Relaxed structures from a DFT study of ZrCp(NMe2)3 adsorbed on bare RuAl(110)

They can include metastable forms and reference structures, such as a clean host or a free molecule. Learned potentials proposed many of the starting structures, and made any amorphous part.

A slab (Al32C11H23N3Ru32Zr), relaxed in r2SCAN+rVV10 with the first 32 atoms held:
102
Lattice="11.9071 0 0 -5.9535 8.4196 0 0 0 30" pbc="T T F"
Al 1.488 0 5
Al 4.465 0 5
Al 7.442 0 5
Al 10.419 0 5
Ru 0 2.105 5
Ru 2.977 2.105 5
Ru 5.954 2.105 5
Ru 8.93 2.105 5
Al -1.488 4.21 5
Al 1.488 4.21 5
Al 4.465 4.21 5
Al 7.442 4.21 5
Ru -2.977 6.315 5
Ru 0 6.315 5
Ru 2.977 6.315 5
Ru 5.954 6.315 5
Ru 0 0 7.105
Ru 2.977 0 7.105
Ru 5.954 0 7.105
Ru 8.93 0 7.105
Al -1.488 2.105 7.105
Al 1.488 2.105 7.105
Al 4.465 2.105 7.105
Al 7.442 2.105 7.105
Ru -2.977 4.21 7.105
Ru 0 4.21 7.105
Ru 2.977 4.21 7.105
Ru 5.954 4.21 7.105
Al -4.465 6.315 7.105
Al -1.488 6.315 7.105
Al 1.488 6.315 7.105
Al 4.465 6.315 7.105
Al 4.464 -0.001 9.174
Al 7.441 0.019 9.19
Ru 0.011 2.116 9.175
Ru 2.965 2.116 9.176
Ru 5.955 2.12 9.168
Ru 8.929 2.118 9.167
Al -1.459 4.222 9.226
Al 4.434 4.221 9.227
Al 7.444 4.212 9.219
Ru -2.977 6.305 9.184
Ru 0.033 6.311 9.231
Ru 2.945 6.311 9.23
Ru 5.955 6.303 9.185
Al -4.466 8.412 9.173
Al 4.468 8.418 9.173
Al 1.488 4.218 9.29
Al 1.486 2.131 11.222
Al 4.459 2.074 11.186
Al 10.427 2.069 11.182
Al -1.474 6.318 11.223
Al 4.447 6.316 11.22
Ru 8.946 0.048 11.265
Ru 5.938 0.051 11.267
Al 7.442 2.146 11.258
Ru -2.936 4.198 11.303
Ru 5.917 4.202 11.3
Al 7.449 6.256 11.295
Ru -5.915 8.386 11.255
Ru -3.014 8.393 11.252
Ru -0.047 4.169 11.55
Al 1.487 6.279 11.461
Ru 3.022 4.167 11.562
H 6.208 0.15 13.218
H 8.669 0.151 13.207
H -2.554 3.954 13.405
H 5.538 3.985 13.41
N 1.487 6.869 13.636
H 4.294 1.817 13.691
H 10.619 1.786 13.674
N -0.445 3.743 13.683
N 3.432 3.765 13.694
H -0.609 7.098 13.837
H 3.585 7.102 13.83
H 0.454 1.824 13.875
H 2.553 1.839 13.914
C 0.313 7.668 13.909
C 2.663 7.671 13.9
H -1.724 5.412 14.013
H 4.704 5.444 14.008
C -0.465 2.349 14.142
C -1.73 4.326 14.071
C 4.715 4.359 14.074
Zr 1.486 4.749 14.091
C 3.47 2.375 14.164
H 0.358 8.137 14.903
H 2.621 8.148 14.891
H -2.03 4.025 15.084
H 5.017 4.066 15.089
H -0.608 2.294 15.229
H 3.629 2.335 15.25
C 1.516 3.634 16.429
H 1.561 2.555 16.46
H -0.666 4.047 16.503
H 3.658 4.235 16.507
C 0.343 4.42 16.459
C 2.62 4.519 16.462
C 0.714 5.773 16.452
C 2.131 5.834 16.457
H 0.036 6.612 16.48
H 2.733 6.728 16.491

A slab (Al32C11H23N3Ru32Zr), relaxed in r2SCAN+rVV10 with the first 32 atoms held:
102
Lattice="11.9071 0 0 -5.9535 8.4196 0 0 0 30" pbc="T T F"
Al 1.488 0 5
Al 4.465 0 5
Al 7.442 0 5
Al 10.419 0 5
Ru 0 2.105 5
Ru 2.977 2.105 5
Ru 5.954 2.105 5
Ru 8.93 2.105 5
Al -1.488 4.21 5
Al 1.488 4.21 5
Al 4.465 4.21 5
Al 7.442 4.21 5
Ru -2.977 6.315 5
Ru 0 6.315 5
Ru 2.977 6.315 5
Ru 5.954 6.315 5
Ru 0 0 7.105
Ru 2.977 0 7.105
Ru 5.954 0 7.105
Ru 8.93 0 7.105
Al -1.488 2.105 7.105
Al 1.488 2.105 7.105
Al 4.465 2.105 7.105
Al 7.442 2.105 7.105
Ru -2.977 4.21 7.105
Ru 0 4.21 7.105
Ru 2.977 4.21 7.105
Ru 5.954 4.21 7.105
Al -4.465 6.315 7.105
Al -1.488 6.315 7.105
Al 1.488 6.315 7.105
Al 4.465 6.315 7.105
Al 7.438 0.016 9.197
Al 10.422 0.001 9.174
Ru 0.009 2.12 9.174
Ru 2.965 2.115 9.176
Ru 5.957 2.113 9.168
Ru 8.931 2.118 9.168
Al -1.462 4.222 9.225
Al 4.439 4.22 9.225
Al 7.44 4.21 9.214
Ru -2.983 6.308 9.18
Ru 0.033 6.307 9.228
Ru 2.95 6.312 9.233
Ru 5.955 6.304 9.185
Al -4.469 8.416 9.173
Al -1.485 8.416 9.18
Al 1.492 4.219 9.292
Al 1.476 2.134 11.217
Al 4.463 2.073 11.176
Al 10.427 2.079 11.19
Al -1.483 6.306 11.202
Al 4.454 6.309 11.226
Ru 5.928 0.049 11.291
Ru 8.95 0.056 11.264
Al 7.443 2.142 11.255
Ru -2.949 4.199 11.295
Ru 5.922 4.198 11.302
Al 7.441 6.259 11.294
Ru -5.919 8.391 11.257
Ru -3.022 8.39 11.251
Al 1.499 6.273 11.446
Ru -0.046 4.174 11.565
Ru 3.028 4.166 11.554
H -0.453 7.649 12.983
H 8.779 0.137 13.229
H 5.493 3.774 13.528
H -2.538 4.184 13.49
H 4.073 1.669 13.6
N 1.5 6.9 13.558
H 10.445 1.966 13.714
N 3.371 3.684 13.687
N -0.448 3.832 13.714
H 2.344 1.827 13.84
H 3.602 7.016 13.784
C 0.341 7.754 13.797
H 6.581 0.38 13.929
H 0.279 1.842 13.929
C 2.712 7.633 13.88
H 4.719 5.284 14.05
H -1.595 5.6 14.01
C 3.304 2.277 14.103
C 4.666 4.202 14.14
C -1.676 4.519 14.119
Zr 1.504 4.782 14.086
C -0.591 2.449 14.182
H -0.249 7.455 14.674
H 2.693 8.052 14.895
H 3.462 2.169 15.182
H 4.871 3.921 15.183
H -1.946 4.277 15.157
H -0.753 2.422 15.267
H 3.589 6.14 16.305
H 1.148 7.255 16.314
C 2.647 5.615 16.357
C 1.362 6.199 16.364
C 1.102 3.939 16.526
C 2.48 4.223 16.486
C 0.406 5.174 16.46
H -0.662 5.311 16.517
H 3.274 3.501 16.578
H 0.667 2.963 16.669

A slab (Al32C11H23N3Ru32Zr), relaxed in r2SCAN+rVV10 with the first 32 atoms held:
102
Lattice="11.9071 0 0 -5.9535 8.4196 0 0 0 30" pbc="T T F"
Al 1.488 0 5
Al 4.465 0 5
Al 7.442 0 5
Al 10.419 0 5
Ru 0 2.105 5
Ru 2.977 2.105 5
Ru 5.954 2.105 5
Ru 8.93 2.105 5
Al -1.488 4.21 5
Al 1.488 4.21 5
Al 4.465 4.21 5
Al 7.442 4.21 5
Ru -2.977 6.315 5
Ru 0 6.315 5
Ru 2.977 6.315 5
Ru 5.954 6.315 5
Ru 0 0 7.105
Ru 2.977 0 7.105
Ru 5.954 0 7.105
Ru 8.93 0 7.105
Al -1.488 2.105 7.105
Al 1.488 2.105 7.105
Al 4.465 2.105 7.105
Al 7.442 2.105 7.105
Ru -2.977 4.21 7.105
Ru 0 4.21 7.105
Ru 2.977 4.21 7.105
Ru 5.954 4.21 7.105
Al -4.465 6.315 7.105
Al -1.488 6.315 7.105
Al 1.488 6.315 7.105
Al 4.465 6.315 7.105
Al 1.492 0.005 9.238
Al 10.433 0 9.227
Ru -0.009 2.109 9.179
Ru 2.989 2.086 9.188
Ru 5.951 2.095 9.201
Ru 8.927 2.083 9.194
Al -1.506 4.202 9.2
Al 1.498 4.208 9.187
Al 4.465 4.212 9.174
Al 7.456 4.205 9.194
Ru -2.981 6.335 9.181
Ru -0.01 6.317 9.185
Ru 2.983 6.326 9.176
Ru 5.956 6.321 9.187
Al 1.455 8.414 9.231
Al 4.47 0 9.257
Al 4.481 2.042 11.248
Al 1.477 2.158 11.194
Al 1.489 6.278 11.204
Al 7.462 6.273 11.23
Al -1.52 6.374 11.209
Ru 0.044 0.005 11.346
Al 10.411 2.065 11.268
Al 7.459 2.151 11.255
Ru 0.002 4.203 11.271
Ru 3.032 4.22 11.271
Ru 5.917 4.215 11.257
Al 4.473 6.356 11.279
Ru 2.934 8.405 11.291
Ru -2.911 4.223 11.394
Ru 2.914 0.019 11.538
Ru 0.027 8.389 11.561
H 9.217 3.781 13.044
H 0.303 0.385 13.31
H 0.016 4.529 13.28
C -2.245 4.88 13.427
H 2.52 8.189 13.445
H 1.769 2.308 13.631
N 6.372 0.038 13.728
N 2.424 0.279 13.667
H 7.387 1.901 13.821
C -0.865 4.952 13.807
H -5.005 7.177 13.807
H 1.611 6.705 13.857
C -4.887 8.247 13.944
H 5.635 2.016 13.999
H 3.491 2.101 13.95
Zr -1.628 7.549 14.016
C 1.667 7.776 14.05
C 2.509 1.672 14.143
C 6.502 1.409 14.252
C -2.97 5.38 14.569
H 7.859 5.407 14.638
H 0.744 0.087 14.964
C -0.754 5.436 15.132
H 1.96 7.933 15.099
H 2.304 1.737 15.214
H 6.623 1.405 15.34
C -2.069 5.654 15.612
H 0.161 5.555 15.694
N 4.316 0.006 15.971
H 2.224 0.063 16.269
H 0.416 8.039 16.294
H -2.331 5.972 16.61
C 3.156 0.146 16.823
C -0.501 8.231 16.846
H 3.153 1.108 17.361
H 5.625 0.688 17.49
H -0.654 7.373 17.527
H -2.823 7.783 17.603

A slab (Al32C11H23N3Ru32Zr), relaxed in rev-vdW-DF2 with the first 32 atoms held:
102
Lattice="11.9714 0 0 -5.9857 8.465 0 0 0 30.162" pbc="T T F"
Al 1.496 0 5.027
Al 4.489 0 5.027
Al 7.482 0 5.027
Al 10.475 0 5.027
Ru 0 2.116 5.027
Ru 2.993 2.116 5.027
Ru 5.986 2.116 5.027
Ru 8.978 2.116 5.027
Al -1.496 4.233 5.027
Al 1.496 4.233 5.027
Al 4.489 4.233 5.027
Al 7.482 4.233 5.027
Ru -2.993 6.349 5.027
Ru 0 6.349 5.027
Ru 2.993 6.349 5.027
Ru 5.986 6.349 5.027
Ru 0 0 7.143
Ru 2.993 0 7.143
Ru 5.986 0 7.143
Ru 8.978 0 7.143
Al -1.496 2.116 7.143
Al 1.496 2.116 7.143
Al 4.489 2.116 7.143
Al 7.482 2.116 7.143
Ru -2.993 4.233 7.143
Ru 0 4.233 7.143
Ru 2.993 4.233 7.143
Ru 5.986 4.233 7.143
Al -4.489 6.349 7.143
Al -1.496 6.349 7.143
Al 1.496 6.349 7.143
Al 4.489 6.349 7.143
Al 7.482 0.015 9.229
Ru 0.013 2.129 9.224
Ru 2.981 2.129 9.225
Ru 5.986 2.132 9.216
Ru 8.978 2.13 9.215
Ru -2.992 6.337 9.233
Ru 5.987 6.334 9.233
Al -4.49 8.457 9.214
Al -1.496 8.463 9.216
Al 4.492 8.462 9.216
Al -1.46 4.244 9.271
Al 1.497 4.24 9.349
Al 4.451 4.243 9.272
Al 7.485 4.233 9.255
Ru 0.032 6.341 9.28
Ru 2.962 6.342 9.278
Ru 5.973 0.053 11.303
Ru 8.991 0.053 11.303
Al 1.496 2.142 11.301
Al 4.481 2.089 11.262
Al 10.487 2.086 11.258
Al 7.481 2.159 11.338
Ru -2.958 4.223 11.34
Ru 5.954 4.229 11.335
Al -1.477 6.356 11.303
Al 4.468 6.357 11.3
Ru -5.947 8.432 11.298
Ru -3.03 8.438 11.293
Al 7.488 6.296 11.379
Al 1.496 6.321 11.537
Ru -0.043 4.198 11.615
Ru 3.037 4.196 11.626
H 6.225 0.111 13.281
H 8.731 0.116 13.273
H -2.552 4.005 13.47
H 5.559 4.036 13.469
H 4.334 1.836 13.743
H 10.673 1.804 13.728
N 1.498 6.895 13.748
N -0.439 3.766 13.757
N 3.449 3.786 13.766
H 0.458 1.832 13.932
H 3.605 7.121 13.944
H 2.579 1.84 13.962
H -0.609 7.111 13.952
C 0.315 7.694 14.009
C 2.678 7.7 14.002
H -1.706 5.454 14.107
H 4.707 5.486 14.095
C -0.466 2.363 14.205
C 3.497 2.386 14.223
C -1.724 4.359 14.152
C 4.731 4.391 14.151
Zr 1.499 4.772 14.18
H 0.361 8.193 14.999
H 2.634 8.203 14.989
H -2.031 4.047 15.17
H 5.043 4.089 15.17
H -0.613 2.296 15.3
H 3.657 2.333 15.317
H 1.569 2.547 16.533
C 1.53 3.634 16.507
C 0.357 4.43 16.545
C 2.643 4.516 16.547
H -0.662 4.06 16.592
H 3.686 4.223 16.596
C 0.738 5.786 16.551
C 2.16 5.838 16.555
H 0.061 6.635 16.587
H 2.771 6.736 16.596

A slab (Al32C11H23N3Ru32Zr), relaxed in vdW-DF2 with the first 32 atoms held:
102
Lattice="12.2309 0 0 -6.1155 8.6486 0 0 0 30.816" pbc="T T F"
Al 1.528 0 5.136
Al 4.586 0 5.136
Al 7.644 0 5.136
Al 10.702 0 5.136
Ru 0 2.162 5.136
Ru 3.058 2.162 5.136
Ru 6.116 2.162 5.136
Ru 9.173 2.162 5.136
Al -1.529 4.324 5.136
Al 1.529 4.324 5.136
Al 4.586 4.324 5.136
Al 7.644 4.324 5.136
Ru -3.058 6.487 5.136
Ru 0 6.487 5.136
Ru 3.058 6.487 5.136
Ru 6.116 6.487 5.136
Ru 0 0 7.298
Ru 3.058 0 7.298
Ru 6.116 0 7.298
Ru 9.173 0 7.298
Al -1.528 2.162 7.298
Al 1.529 2.162 7.298
Al 4.586 2.162 7.298
Al 7.644 2.162 7.298
Ru -3.058 4.324 7.298
Ru 0 4.324 7.298
Ru 3.058 4.324 7.298
Ru 6.116 4.324 7.298
Al -4.586 6.487 7.298
Al -1.528 6.487 7.298
Al 1.529 6.487 7.298
Al 4.586 6.487 7.298
Al 7.646 0.005 9.422
Ru 0.009 2.185 9.435
Ru 3.048 2.183 9.436
Ru 6.117 2.177 9.414
Ru 9.173 2.176 9.414
Al 7.646 4.326 9.432
Ru -3.056 6.476 9.427
Ru 6.113 6.473 9.428
Al -4.589 8.645 9.416
Al -1.526 8.647 9.42
Al 4.586 8.647 9.419
Al -1.492 4.332 9.475
Al 4.548 4.33 9.474
Ru 0.018 6.465 9.46
Ru 3.042 6.466 9.46
Al 1.53 4.33 9.559
Ru 6.123 0.024 11.549
Al 4.591 2.134 11.515
Al 10.701 2.139 11.514
Ru -3.087 8.631 11.544
Ru 9.173 0.025 11.553
Al 1.524 2.201 11.553
Al 7.645 2.186 11.581
Ru -3.048 4.319 11.563
Ru 6.105 4.319 11.561
Al 1.531 6.42 11.649
Al -1.517 6.502 11.551
Al 4.572 6.495 11.551
Al 7.645 6.457 11.608
Ru -6.091 8.63 11.552
Ru -0.051 4.31 11.915
Ru 3.108 4.305 11.92
H 0.198 8.566 13.826
H 2.894 8.559 13.832
H -2.531 4.226 14.025
H 5.579 4.161 14.039
H -1.337 2.047 14.18
H 4.337 1.997 14.164
N -0.411 3.984 14.231
N 3.454 3.954 14.23
H 0.408 2.006 14.406
H 2.592 1.994 14.39
H 4.743 5.646 14.496
H -1.672 5.7 14.48
C -1.7 4.623 14.633
C 4.752 4.568 14.644
N 1.54 7.086 14.575
C 3.509 2.52 14.656
C -0.496 2.555 14.668
C 0.343 7.907 14.716
C 2.749 7.891 14.715
Zr 1.53 4.986 14.777
H -0.557 7.301 14.809
H 3.643 7.273 14.791
H 2.703 8.545 15.601
H 0.405 8.572 15.593
H 3.665 2.436 15.738
H -1.94 4.421 15.684
H 4.981 4.358 15.696
H -0.655 2.485 15.751
H 1.456 2.58 17.07
C 1.495 3.657 17.116
H 3.681 4.082 17.239
H -0.656 4.244 17.243
C 0.38 4.538 17.212
C 2.671 4.452 17.211
C 2.286 5.809 17.331
C 0.865 5.861 17.336
H 2.955 6.652 17.416
H 0.262 6.752 17.422
